Relaxed structures from a DFT study of an O vacancy holding one H in amorphous Ga2O3

They can include metastable forms and reference structures, such as a clean host or a free molecule. Learned potentials proposed many of the starting structures, and made any amorphous part.

A periodic cell (72 Ga, 1 H and 107 O atoms, charge -1), relaxed in HSE06:
180
Lattice="12.9577 0 0 0 12.9577 0 0 0 12.9577" pbc="T T T"
O 3.522 0.489 0.033
Ga 9.143 2.114 0.096
H 1.548 6.057 0.051
O 11.706 12.299 0.167
O 8.018 7.224 0.262
O 10.371 9.09 0.34
Ga 7.999 11.925 0.404
O 2.91 8.39 0.575
O 4.956 10.95 0.626
O 8.07 3.515 0.652
O 0.063 7.9 0.668
Ga 0.519 11.922 0.699
O 9.161 0.491 0.797
Ga 6.266 3.849 0.83
O 11.373 5.694 0.843
Ga 4.109 1.964 0.914
O 10.588 3.033 0.865
O 5.758 8.31 0.919
Ga 9.686 4.701 0.961
Ga 1.386 8.833 1.516
O 6.185 5.506 1.62
O 0.975 10.529 1.746
Ga 10.614 12.513 1.72
O 5.711 2.289 1.823
Ga 1.564 4.215 1.85
O 9.207 11.188 1.789
Ga 4.251 8.385 1.887
O 6.892 12.315 1.903
Ga 12.32 6.738 1.978
Ga 8.084 7.135 2.093
O 2.882 2.24 2.223
Ga 10.377 9.649 2.215
O 0.576 12.935 2.217
O 0.265 2.923 2.445
O 9.075 5.607 2.404
Ga 5.427 11.245 2.443
Ga 11.382 2.752 2.527
O 0.868 5.91 2.585
O 11.539 11.083 2.668
Ga 1.291 1.479 2.8
O 10.903 1.002 2.881
O 9.003 8.575 2.854
O 4.113 6.911 2.957
O 11.661 8.153 2.951
O 4.311 9.834 3.022
O 4.557 12.808 3.013
Ga 5.886 1.177 3.231
O 2.816 4.531 3.234
Ga 5.684 6.023 3.318
O 1.915 8.364 3.264
Ga 8.129 12.073 3.329
O 10.932 4.04 3.647
Ga 2.392 6.419 3.644
Ga 0.227 11.502 3.576
O 7.13 7.083 3.67
O 7.567 0.942 3.886
Ga 2.797 9.755 4.123
O 6.8 10.988 4.064
O 2.121 11.464 4.077
Ga 3.295 2.984 4.203
Ga 9.458 4.897 4.154
Ga 3.266 12.881 4.344
O 2.099 1.375 4.474
O 9.531 12.007 4.456
Ga 10.787 0.304 4.642
O 4.856 1.943 4.645
O 8.009 3.829 4.563
Ga 8.777 7.976 4.643
Ga 11.906 8.594 4.702
O 5.343 4.965 4.772
O 0.074 10.048 4.876
O 12.588 12.929 4.85
Ga 8.304 2.064 5.138
O 9.703 6.432 5.142
O 10.229 9.178 5.198
O 2.666 6.634 5.448
O 9.989 1.641 5.666
O 2.97 3.79 5.824
O 3.44 9.592 5.838
Ga 7.263 10.766 5.811
O 4.247 12.578 5.847
Ga 6.609 4.13 5.862
O 7.681 8.756 5.858
O 12.163 7.399 6.038
Ga 3.994 5.451 6.056
Ga 0.454 0.925 6.336
Ga 5.558 1.016 6.327
O 12.799 2.758 6.282
O 6.919 2.343 6.359
O 10.243 4.279 6.543
Ga 11.061 5.944 6.598
O 6.808 12.618 6.629
O 4.833 7.163 6.713
Ga 0.466 10.436 6.661
Ga 4.34 10.966 6.688
Ga 10.128 9.902 6.849
Ga 6.269 8.257 6.89
O 5.892 10.098 6.902
O 8.741 11.069 6.928
O 1.212 12.067 6.946
Ga 3.136 8.057 6.978
Ga 11.022 2.557 7.064
O 7.369 5.073 7.234
O 1.332 8.883 7.153
O 2.052 1.489 7.329
O 4.896 4.291 7.316
O 12.786 5.445 7.337
O 11.841 0.765 7.448
Ga 3.365 2.939 7.437
Ga 0.497 7.181 7.437
O 11.678 10.793 7.382
Ga 0.549 3.807 7.68
O 4.63 1.579 7.875
O 2.275 6.713 8.029
Ga 9.043 4.659 8.068
Ga 7.934 12.352 8.058
Ga 2.397 12.847 8.15
O 10.204 6.17 8.349
O 9.804 8.892 8.338
O 3.751 11.582 8.317
O 9.63 2.838 8.425
Ga 11.292 12.32 8.4
O 2.235 4.029 8.466
O 6.891 8.025 8.643
Ga 6.117 4.672 8.721
O 4.125 8.746 8.801
O 9.565 0.02 8.888
O 12.377 3.055 8.917
O 12.558 7.888 8.973
Ga 8.223 9.175 9.277
O 7.042 0.573 9.421
Ga 10.701 7.596 9.446
O 7.577 10.909 9.385
Ga 2.75 5.641 9.452
Ga 5.404 1.505 9.591
O 7.854 4.749 9.573
O 4.804 5.884 9.604
Ga 5.359 7.679 9.677
Ga 3.674 10.299 9.651
Ga 9.563 1.708 9.806
O 1.833 10.094 9.771
O 1.609 12.873 9.79
O 5.46 3.331 9.97
Ga 0.925 8.49 10.108
O 11.918 11.837 10.102
O 4.224 0.54 10.626
Ga 12.636 2.562 10.601
O 2.157 7.229 10.643
Ga 0.707 11.337 10.577
O 9.165 8.407 10.668
Ga 7.589 12.216 10.676
O 11.123 1.437 10.917
O 2.801 4.578 11.028
O 4.685 10.676 11.12
O 11.461 7.125 11.207
Ga 2.418 0.667 11.342
O 8.612 2.399 11.26
Ga 8.124 4.268 11.291
O 5.992 8.105 11.335
Ga 4.696 4.531 11.363
O 12.942 9.574 11.354
O 1.28 2.141 11.521
O 12.748 4.229 11.542
Ga 10.926 12.595 11.487
O 9.19 12.077 11.576
O 6.561 4.986 11.998
O 9.686 4.954 12.008
Ga 11.47 5.452 11.952
O 1.406 12.111 12.112
O 6.63 12.681 12.144
Ga 4.799 12.287 12.19
Ga 1.555 3.921 12.319
O 4.383 6.155 12.412
Ga 2.709 6.861 12.394
Ga 11.85 8.545 12.364
Ga 8.734 8.737 12.412
Ga 5.733 9.636 12.465
O 7.56 10.157 12.574
O 4.704 3.338 12.808
Ga 6.13 6.739 12.814

A periodic cell (72 Ga and 108 O atoms), relaxed in r2SCAN:
180
Lattice="12.9577 0 0 0 12.9577 0 0 0 12.9577" pbc="T T T"
O 3.511 0.438 0.069
Ga 9.122 2.122 0.108
O 11.711 12.275 0.147
O 8.002 7.216 0.296
O 1.633 5.205 0.35
O 10.386 9.06 0.384
Ga 8.027 11.901 0.385
O 4.958 10.925 0.643
Ga 4.042 2.055 0.722
O 0.099 7.773 0.703
O 2.83 8.135 0.72
Ga 0.519 11.881 0.672
O 9.195 0.474 0.753
O 10.584 3.028 0.86
O 8.049 3.435 0.857
Ga 6.272 3.845 0.869
O 11.388 5.625 0.936
O 2.315 2.714 0.965
Ga 9.648 4.681 1.026
O 5.715 8.289 0.955
Ga 1.332 8.8 1.591
O 6.144 5.508 1.65
Ga 10.634 12.535 1.705
O 1.014 10.524 1.753
O 9.231 11.19 1.796
O 6.917 12.343 1.867
O 5.339 2.501 2.008
Ga 4.234 8.381 1.962
O 0.622 0.059 2.112
Ga 1.469 4.46 2.058
Ga 12.263 6.731 2.069
Ga 8.054 7.142 2.127
Ga 1.369 1.663 2.247
Ga 10.377 9.673 2.249
O 0.226 3.085 2.348
Ga 5.463 11.249 2.445
Ga 11.359 2.784 2.537
O 9.068 5.628 2.455
O 11.573 11.139 2.679
O 10.929 1.023 2.874
O 0.772 6 2.918
O 8.979 8.589 2.864
O 11.667 8.226 2.964
O 4.266 9.883 3.031
O 4.616 12.837 2.978
O 4.108 6.958 3.112
Ga 5.867 1.25 3.227
O 2.899 4.54 3.216
Ga 8.131 12.116 3.308
Ga 5.665 6 3.364
O 1.883 8.421 3.361
Ga 0.23 11.602 3.594
O 10.914 4.042 3.691
O 7.111 7.063 3.719
O 7.559 1 3.845
O 2.451 1.618 3.755
Ga 2.376 6.56 3.796
O 6.808 10.993 4.031
O 2.102 11.577 4.072
Ga 3.278 0.015 4.232
Ga 9.434 4.893 4.202
Ga 2.761 9.85 4.157
Ga 3.47 3.148 4.293
O 9.514 12.059 4.458
Ga 10.785 0.347 4.638
O 7.971 3.825 4.578
Ga 8.79 7.985 4.648
O 4.925 1.995 4.734
Ga 11.912 8.659 4.727
O 5.262 4.899 4.789
O 12.595 0.022 4.868
O 0.103 10.099 4.878
Ga 8.297 2.06 5.168
O 9.721 6.447 5.158
O 10.209 9.239 5.16
O 2.606 6.642 5.6
O 9.987 1.653 5.699
Ga 7.266 10.733 5.782
O 4.169 12.635 5.812
O 2.903 3.822 5.881
Ga 6.58 4.094 5.879
O 7.698 8.742 5.881
O 3.414 9.621 5.857
Ga 3.982 5.479 6.143
O 12.089 7.539 6.146
O 12.766 2.725 6.274
Ga 0.36 0.886 6.435
Ga 5.545 1.022 6.357
O 6.944 2.327 6.437
O 10.235 4.296 6.56
Ga 11.051 5.987 6.603
Ga 4.356 11.006 6.64
O 6.751 12.586 6.629
Ga 0.451 10.428 6.685
O 4.822 7.159 6.752
Ga 6.274 8.245 6.903
Ga 10.112 9.871 6.855
O 5.88 10.082 6.87
O 8.73 11.06 6.907
O 1.17 12.063 6.977
Ga 10.996 2.574 7.133
Ga 3.132 8.1 7.072
O 2.059 1.459 7.229
O 7.352 5.097 7.209
O 12.816 5.479 7.223
O 1.334 8.891 7.179
O 4.876 4.273 7.34
O 11.658 10.778 7.378
O 11.8 0.765 7.547
Ga 3.342 2.927 7.47
Ga 0.485 7.214 7.484
Ga 0.524 3.832 7.61
O 4.591 1.548 7.913
Ga 7.907 12.314 8.043
Ga 9.042 4.681 8.064
Ga 2.436 12.836 8.104
O 2.248 6.784 8.206
O 3.774 11.563 8.299
O 9.544 2.827 8.438
O 10.229 6.166 8.371
O 9.808 8.877 8.357
Ga 11.254 12.271 8.432
O 2.178 4.013 8.472
Ga 6.148 4.693 8.699
O 6.894 7.997 8.658
O 12.283 3.132 8.849
O 4.132 8.729 8.82
O 9.525 12.923 8.891
O 12.567 7.861 9.05
Ga 8.229 9.146 9.298
O 7.078 0.576 9.433
O 7.529 10.866 9.369
Ga 2.727 5.578 9.51
Ga 10.708 7.575 9.5
Ga 5.43 1.503 9.612
O 7.878 4.863 9.563
O 4.813 5.859 9.633
Ga 5.367 7.657 9.697
Ga 3.684 10.298 9.655
O 1.645 12.77 9.747
Ga 9.416 1.661 9.796
O 1.862 9.967 9.834
O 5.576 3.327 9.92
O 11.917 11.771 10.113
Ga 0.945 8.367 10.233
Ga 12.518 2.508 10.508
O 4.238 0.543 10.649
Ga 0.709 11.245 10.562
O 9.179 8.374 10.694
Ga 7.571 12.158 10.67
O 11.039 1.388 10.858
O 1.991 6.971 10.884
O 2.92 4.384 10.973
O 4.701 10.67 11.125
Ga 2.41 0.582 11.306
O 8.563 2.44 11.287
Ga 8.156 4.319 11.252
Ga 4.813 4.502 11.316
O 11.468 7.052 11.273
O 1.215 2.041 11.37
O 5.96 8.071 11.37
O 0.008 9.514 11.434
O 12.705 4.097 11.549
Ga 10.906 12.554 11.478
O 9.179 11.995 11.568
O 6.632 5.02 12.024
Ga 11.497 5.379 12.038
Ga 1.58 3.745 12.11
O 9.678 4.944 12.081
O 1.422 12.047 12.085
O 6.639 12.668 12.141
Ga 4.811 12.271 12.215
Ga 11.86 8.474 12.424
Ga 8.75 8.712 12.445
O 4.383 6.032 12.462
Ga 5.728 9.612 12.485
O 4.995 3.163 12.611
Ga 2.669 6.61 12.586
O 7.558 10.122 12.594
Ga 6.114 6.722 12.85

A periodic cell (72 Ga, 1 H and 107 O atoms, charge +1), relaxed in r2SCAN:
180
Lattice="12.9577 0 0 0 12.9577 0 0 0 12.9577" pbc="T T T"
O 3.51 0.42 0.044
Ga 9.17 2.077 0.111
O 8.065 7.13 0.248
O 10.412 9.019 0.308
O 11.751 12.369 0.261
Ga 8.076 11.883 0.366
O 2.348 3.034 0.553
O 4.983 10.883 0.637
Ga 3.942 2.086 0.657
O 10.606 3.125 0.733
O 0.141 7.688 0.714
O 2.968 8.115 0.671
Ga 0.562 11.972 0.705
O 8.053 3.376 0.836
O 9.243 0.491 0.9
Ga 6.259 3.767 0.885
Ga 9.523 4.706 0.973
O 11.301 5.647 1.006
O 5.833 8.226 0.954
Ga 1.458 8.697 1.508
O 1.056 10.423 1.608
O 6.18 5.439 1.662
O 9.209 11.126 1.745
Ga 1.717 4.387 1.83
O 6.901 12.357 1.829
Ga 4.333 8.305 1.934
Ga 10.642 12.508 1.905
O 5.221 2.472 2.006
Ga 12.309 6.696 2.107
Ga 8.014 7.104 2.09
Ga 10.349 9.612 2.14
Ga 11.505 3.062 2.315
O 0.801 12.797 2.338
O 0.392 3.082 2.442
Ga 5.491 11.226 2.421
O 9.025 5.575 2.473
O 11.612 10.967 2.569
O 11.5 1.207 2.705
O 8.959 8.553 2.784
O 0.82 5.877 2.852
O 11.658 8.179 2.963
O 4.587 12.753 3.029
O 4.109 6.91 3.109
O 4.433 9.778 3.05
Ga 5.77 1.225 3.222
O 2.98 4.445 3.184
Ga 8.135 12.193 3.234
Ga 0.58 1.403 3.267
O 1.903 8.382 3.341
Ga 0.416 11.129 3.279
Ga 5.668 5.95 3.361
O 7.088 7.072 3.696
O 10.727 3.707 3.795
Ga 2.368 6.473 3.776
O 9.831 12.564 3.798
O 7.476 1.001 3.863
O 2.326 1.498 3.976
O 6.944 11.011 4.02
O 2.164 11.326 4.101
Ga 9.422 4.903 4.217
Ga 2.959 9.664 4.18
Ga 3.195 12.837 4.239
Ga 3.386 3.046 4.304
Ga 10.898 0.894 4.47
O 7.924 3.871 4.615
Ga 8.718 8.04 4.578
O 4.906 1.99 4.736
Ga 11.786 8.727 4.687
O 5.264 4.932 4.823
O 12.913 10.185 4.841
O 12.691 0.81 4.964
O 9.774 6.552 5.031
O 10.102 9.383 5.073
Ga 8.17 2.098 5.152
O 2.573 6.626 5.601
O 9.881 1.684 5.795
Ga 7.255 10.72 5.783
O 4.097 12.628 5.847
O 2.887 3.793 5.874
Ga 6.536 4.136 5.929
O 7.671 8.74 5.884
O 3.554 9.55 5.895
Ga 3.947 5.466 6.119
O 11.953 7.776 6.229
Ga 5.479 1.046 6.355
O 6.905 2.362 6.484
O 10.045 4.535 6.473
Ga 10.946 6.215 6.598
Ga 0.473 10.577 6.585
O 6.692 12.618 6.618
Ga 0.384 1.117 6.713
O 12.581 2.903 6.75
Ga 4.397 11.015 6.669
O 8.789 11.251 6.707
O 4.79 7.135 6.801
Ga 10.133 10.004 6.79
O 1.209 12.222 6.84
Ga 10.758 2.911 6.932
Ga 6.241 8.237 6.911
O 5.928 10.104 6.928
Ga 3.13 8.123 7.134
O 1.321 9.023 7.065
O 7.292 5.196 7.231
O 4.863 4.277 7.336
O 12.699 5.67 7.252
O 11.669 10.989 7.283
O 2.002 1.596 7.54
Ga 3.309 3.018 7.522
Ga 0.407 7.419 7.496
O 4.543 1.568 7.914
Ga 0.399 4.138 7.98
Ga 7.935 12.396 7.973
Ga 8.962 4.871 8.103
Ga 2.456 12.832 8.108
O 12.305 0.819 8.312
O 9.85 9.041 8.311
O 3.775 11.554 8.308
O 2.219 4.304 8.382
O 10.145 6.327 8.354
O 2.125 7.035 8.373
O 9.729 3.021 8.501
O 6.932 8.017 8.649
Ga 11.317 12.249 8.588
Ga 6.093 4.724 8.71
O 9.6 0.075 8.752
O 4.204 8.757 8.812
O 12.551 7.999 9.099
Ga 8.252 9.196 9.24
O 7.642 10.945 9.298
O 7.102 0.603 9.392
Ga 10.714 7.693 9.516
Ga 5.431 1.493 9.582
O 12.652 3.572 9.565
O 7.834 4.876 9.579
Ga 2.767 5.698 9.584
O 4.806 5.895 9.623
Ga 5.409 7.669 9.697
Ga 3.72 10.297 9.677
O 1.639 12.6 9.737
Ga 9.57 1.708 9.768
O 1.929 9.88 9.848
Ga 12.714 1.81 9.901
O 5.59 3.317 9.9
Ga 1.08 8.244 10.238
O 11.887 11.593 10.243
O 4.266 0.484 10.615
O 9.205 8.402 10.628
Ga 0.724 11.079 10.627
Ga 7.592 12.207 10.637
O 11.128 1.272 10.795
O 2.982 4.292 10.899
O 2.051 6.856 10.996
O 4.773 10.663 11.12
O 1.186 1.812 11.158
Ga 8.151 4.248 11.229
Ga 2.458 0.423 11.279
O 8.663 2.406 11.263
Ga 4.841 4.416 11.345
O 11.465 7.043 11.265
O 6.001 8.036 11.373
O 0.152 9.405 11.492
O 9.181 12.092 11.596
Ga 10.948 12.517 11.587
Ga 1.651 3.453 11.809
O 6.661 4.956 12.027
O 9.656 4.961 12.034
Ga 11.432 5.416 12.085
O 1.443 11.972 12.106
O 6.676 12.66 12.133
O 0.169 4.596 12.16
Ga 4.859 12.259 12.23
Ga 11.929 8.43 12.43
Ga 8.767 8.658 12.399
O 4.423 5.937 12.462
Ga 5.774 9.579 12.478
O 7.6 10.093 12.539
O 5.107 3.021 12.559
H 0.665 5.244 12.734
Ga 2.658 6.344 12.831
Ga 6.143 6.663 12.808

A periodic cell (72 Ga, 1 H and 107 O atoms, charge +1), relaxed in HSE06:
180
Lattice="12.9577 0 0 0 12.9577 0 0 0 12.9577" pbc="T T T"
O 3.523 0.426 0.025
Ga 9.17 2.081 0.121
O 8.057 7.151 0.251
O 10.406 9.017 0.314
O 11.74 12.373 0.272
Ga 8.073 11.882 0.362
O 2.35 3.027 0.548
Ga 3.95 2.09 0.643
O 4.981 10.885 0.622
O 0.134 7.695 0.726
O 2.96 8.112 0.668
Ga 0.544 11.972 0.72
O 10.598 3.121 0.765
O 8.051 3.386 0.819
O 9.237 0.494 0.904
Ga 6.26 3.773 0.88
O 5.819 8.23 0.936
Ga 9.532 4.704 0.979
O 11.308 5.65 1.005
Ga 1.459 8.697 1.505
O 1.04 10.419 1.611
O 6.174 5.437 1.657
O 9.208 11.129 1.738
Ga 1.722 4.371 1.833
O 6.898 12.341 1.82
Ga 4.328 8.3 1.922
Ga 10.631 12.507 1.91
O 5.233 2.457 1.982
Ga 12.317 6.689 2.113
Ga 8.024 7.122 2.088
Ga 10.346 9.616 2.141
Ga 11.511 3.065 2.338
O 0.398 3.061 2.441
Ga 5.479 11.227 2.405
O 0.774 12.788 2.355
O 9.018 5.588 2.459
O 11.604 10.964 2.576
O 11.483 1.214 2.735
O 0.834 5.871 2.844
O 8.968 8.559 2.797
O 11.657 8.161 2.976
O 4.434 9.773 3.035
O 4.585 12.75 3.023
O 4.109 6.9 3.088
Ga 5.761 1.223 3.213
O 2.981 4.422 3.183
Ga 8.124 12.195 3.224
Ga 0.573 1.393 3.282
O 1.917 8.38 3.329
Ga 0.412 11.115 3.285
Ga 5.674 5.956 3.352
O 7.087 7.085 3.679
O 7.474 1.012 3.836
O 10.78 3.805 3.785
Ga 2.376 6.468 3.763
O 9.819 12.55 3.797
O 2.316 1.481 3.988
O 6.938 11.031 4.025
O 2.169 11.32 4.092
Ga 9.428 4.932 4.202
Ga 2.967 9.662 4.169
Ga 3.2 12.83 4.239
Ga 3.368 3.03 4.311
Ga 10.901 0.849 4.488
O 7.948 3.885 4.611
Ga 8.712 8.05 4.588
O 4.89 1.974 4.721
Ga 11.785 8.715 4.695
O 5.289 4.947 4.824
O 12.912 10.175 4.847
O 12.688 0.8 4.981
O 9.754 6.561 5.049
Ga 8.169 2.107 5.123
O 10.111 9.37 5.098
O 2.597 6.617 5.581
O 9.884 1.708 5.759
Ga 7.246 10.747 5.786
O 4.11 12.617 5.838
O 2.903 3.79 5.878
Ga 6.557 4.149 5.922
O 7.651 8.763 5.871
O 3.537 9.547 5.89
Ga 3.967 5.467 6.111
O 11.973 7.748 6.22
Ga 5.483 1.047 6.345
O 6.9 2.369 6.441
O 10.05 4.544 6.487
Ga 10.948 6.213 6.608
Ga 0.462 10.562 6.594
O 6.713 12.637 6.615
Ga 0.387 1.111 6.726
Ga 4.371 11.009 6.668
O 8.784 11.253 6.716
O 12.579 2.89 6.765
O 4.798 7.151 6.789
Ga 10.127 10.012 6.802
Ga 10.756 2.919 6.915
Ga 6.234 8.265 6.91
O 5.914 10.126 6.917
O 1.195 12.206 6.85
Ga 3.131 8.11 7.122
O 1.315 9.017 7.083
O 7.3 5.175 7.247
O 4.862 4.29 7.338
O 12.696 5.662 7.271
O 11.663 10.988 7.299
O 2.015 1.574 7.534
Ga 3.313 3.017 7.522
Ga 0.412 7.406 7.508
O 4.562 1.586 7.9
Ga 0.395 4.131 7.99
Ga 7.939 12.402 7.98
Ga 8.972 4.865 8.114
Ga 2.427 12.812 8.122
O 12.326 0.806 8.332
O 2.141 7.005 8.338
O 9.849 9.036 8.313
O 3.747 11.539 8.304
O 2.212 4.276 8.398
O 10.145 6.328 8.361
O 9.738 3.011 8.49
O 6.925 8.042 8.644
Ga 11.323 12.251 8.604
Ga 6.095 4.715 8.711
O 9.607 0.082 8.761
O 4.198 8.751 8.813
O 12.556 7.983 9.11
Ga 8.256 9.201 9.241
O 7.661 10.953 9.303
O 7.095 0.599 9.391
Ga 10.714 7.692 9.518
Ga 5.427 1.493 9.575
O 12.636 3.565 9.564
O 7.843 4.851 9.583
Ga 2.77 5.696 9.573
O 4.813 5.898 9.618
Ga 5.41 7.671 9.691
Ga 3.71 10.287 9.677
Ga 9.592 1.718 9.771
O 1.641 12.585 9.758
Ga 12.719 1.812 9.91
O 5.583 3.317 9.898
O 1.924 9.874 9.885
Ga 1.063 8.249 10.264
O 11.887 11.595 10.258
O 4.262 0.486 10.604
O 9.21 8.412 10.628
Ga 7.601 12.217 10.635
Ga 0.722 11.079 10.652
O 11.139 1.267 10.799
O 2.982 4.309 10.903
O 2.044 6.857 10.981
O 1.206 1.825 11.143
O 4.763 10.66 11.114
Ga 8.157 4.248 11.24
Ga 2.459 0.426 11.284
O 8.685 2.41 11.266
Ga 4.843 4.427 11.339
O 11.459 7.046 11.272
O 6.001 8.04 11.364
O 0.131 9.405 11.501
O 9.181 12.103 11.601
Ga 10.947 12.518 11.596
Ga 1.658 3.462 11.811
O 6.664 4.965 12.021
O 9.664 4.952 12.045
Ga 11.432 5.421 12.091
O 1.422 11.993 12.123
O 6.674 12.651 12.125
O 0.163 4.595 12.151
Ga 4.861 12.255 12.214
O 4.429 5.947 12.45
Ga 11.919 8.424 12.443
Ga 8.764 8.666 12.395
Ga 5.775 9.581 12.468
O 7.599 10.096 12.534
O 5.104 3.04 12.557
H 0.651 5.236 12.725
Ga 2.663 6.339 12.819
Ga 6.144 6.669 12.799

A periodic cell (72 Ga, 1 H and 107 O atoms, charge +1), relaxed in r2SCAN:
180
Lattice="12.9577 0 0 0 12.9577 0 0 0 12.9577" pbc="T T T"
O 3.449 0.51 0.019
Ga 9.084 2.092 0.144
O 8.014 7.202 0.246
H 0.439 6.817 0.343
O 10.345 9.061 0.304
O 11.651 12.402 0.267
Ga 7.994 11.957 0.368
O 4.883 10.948 0.557
Ga 3.95 2.138 0.657
O 2.377 3.146 0.669
O 0.035 7.657 0.656
O 2.788 8.032 0.704
Ga 0.449 11.883 0.694
O 10.545 3.083 0.827
O 8.027 3.444 0.835
Ga 6.243 3.831 0.867
Ga 9.552 4.728 0.921
O 11.377 5.585 0.907
O 5.739 8.303 0.881
O 9.129 0.534 0.994
O 6.204 5.506 1.645
O 0.934 10.325 1.624
Ga 1.311 8.577 1.653
O 9.104 11.148 1.727
Ga 4.235 8.287 1.849
O 6.809 12.362 1.85
Ga 10.553 12.535 1.92
O 5.264 2.473 1.978
Ga 1.681 4.176 2.046
Ga 8.018 7.096 2.076
Ga 10.234 9.685 2.105
Ga 5.363 11.24 2.336
O 0.679 12.73 2.311
Ga 11.493 3.049 2.367
O 9.061 5.6 2.436
O 0.368 2.932 2.512
O 11.542 10.929 2.543
Ga 12.012 6.103 2.567
O 0.933 5.807 2.659
O 9.04 8.493 2.793
O 11.34 1.271 2.862
O 4.114 6.886 3.038
O 4.35 9.771 2.966
O 4.521 12.77 2.991
O 11.83 7.839 3.074
Ga 5.777 1.195 3.18
Ga 0.535 1.269 3.329
O 3.021 4.38 3.266
Ga 0.352 11.103 3.31
Ga 8.062 12.166 3.253
Ga 5.688 5.985 3.35
O 1.885 8.313 3.413
O 11.217 4.538 3.474
Ga 2.418 6.413 3.743
O 7.118 7.094 3.693
O 9.791 12.43 3.82
O 7.48 0.984 3.858
O 2.279 1.443 4.037
O 6.91 10.984 4.052
O 2.134 11.306 4.093
Ga 9.511 4.967 4.206
Ga 2.939 9.648 4.172
Ga 3.194 12.799 4.265
Ga 3.376 2.964 4.383
O 8.117 3.823 4.546
Ga 10.906 0.636 4.619
Ga 8.745 8.029 4.601
O 4.905 1.94 4.716
Ga 11.803 8.602 4.706
O 5.356 4.92 4.8
O 12.896 10.105 4.837
O 12.733 0.431 4.874
O 10.133 9.344 5.049
Ga 8.268 2.039 5.149
O 9.752 6.527 5.133
O 2.664 6.577 5.538
O 9.976 1.724 5.726
Ga 6.669 4.133 5.843
Ga 7.284 10.734 5.804
O 4.16 12.586 5.823
O 2.912 3.785 5.92
O 7.699 8.754 5.887
O 3.598 9.526 5.86
Ga 4.029 5.442 6.111
Ga 5.527 1.03 6.334
O 12.794 2.843 6.292
O 11.894 7.781 6.337
O 6.938 2.365 6.393
O 10.266 4.365 6.521
Ga 0.429 1.032 6.576
Ga 11.024 6.096 6.641
Ga 0.448 10.509 6.598
O 6.767 12.627 6.614
Ga 4.405 10.987 6.673
O 4.85 7.129 6.766
Ga 10.157 9.908 6.794
O 8.834 11.203 6.752
Ga 6.276 8.246 6.9
O 1.189 12.14 6.916
O 1.36 8.973 7.041
O 5.952 10.111 6.954
O 12.842 5.634 7.067
Ga 3.171 8.086 7.072
Ga 11.052 2.682 7.218
O 7.39 5.144 7.176
O 4.892 4.276 7.344
O 11.675 10.87 7.337
O 2.06 1.521 7.417
Ga 3.363 2.972 7.547
Ga 0.454 7.372 7.475
O 11.839 0.855 7.616
Ga 0.551 4.016 7.57
O 4.611 1.561 7.898
Ga 7.954 12.361 8.004
Ga 9.047 4.719 8.055
Ga 2.444 12.824 8.133
O 2.209 6.885 8.177
O 9.815 8.929 8.295
O 3.762 11.547 8.297
O 2.183 4.149 8.437
O 10.23 6.195 8.39
O 9.566 2.883 8.452
Ga 11.282 12.318 8.457
O 6.927 8.008 8.641
Ga 6.156 4.72 8.671
O 12.279 3.312 8.815
O 4.153 8.743 8.794
O 9.552 0.015 8.865
O 12.575 7.942 9.072
Ga 8.245 9.175 9.246
O 7.632 10.923 9.327
O 7.099 0.602 9.41
O 7.874 4.875 9.534
Ga 2.77 5.685 9.482
Ga 10.713 7.634 9.475
Ga 5.444 1.513 9.595
O 4.843 5.894 9.589
Ga 5.392 7.676 9.664
Ga 3.669 10.288 9.651
Ga 9.446 1.681 9.798
O 1.855 9.969 9.846
O 1.629 12.724 9.763
O 5.618 3.336 9.892
O 11.887 11.777 10.158
Ga 0.984 8.359 10.263
Ga 12.558 2.58 10.444
O 4.218 0.556 10.607
O 9.209 8.416 10.642
Ga 0.69 11.23 10.593
Ga 7.582 12.199 10.652
O 11.097 1.44 10.811
O 2.066 6.984 10.836
O 2.992 4.399 10.87
O 4.738 10.705 11.06
O 1.253 2.134 11.237
Ga 8.128 4.282 11.206
O 11.46 7.043 11.238
Ga 2.358 0.627 11.292
O 8.584 2.42 11.304
Ga 4.849 4.49 11.292
O 5.997 8.093 11.326
O 12.725 4.148 11.544
O 0.02 9.501 11.47
Ga 10.949 12.637 11.537
O 9.166 12.225 11.628
Ga 1.63 3.875 12.023
O 6.647 5.029 11.991
O 9.644 4.97 12.008
Ga 11.459 5.374 12.004
O 1.33 12.103 12.113
Ga 4.778 12.333 12.15
O 6.62 12.7 12.118
O 4.4 6.008 12.443
Ga 11.804 8.465 12.369
Ga 8.697 8.717 12.375
Ga 5.715 9.647 12.414
O 7.548 10.169 12.492
O 5.066 3.12 12.555
Ga 2.597 6.356 12.61
Ga 6.116 6.733 12.77
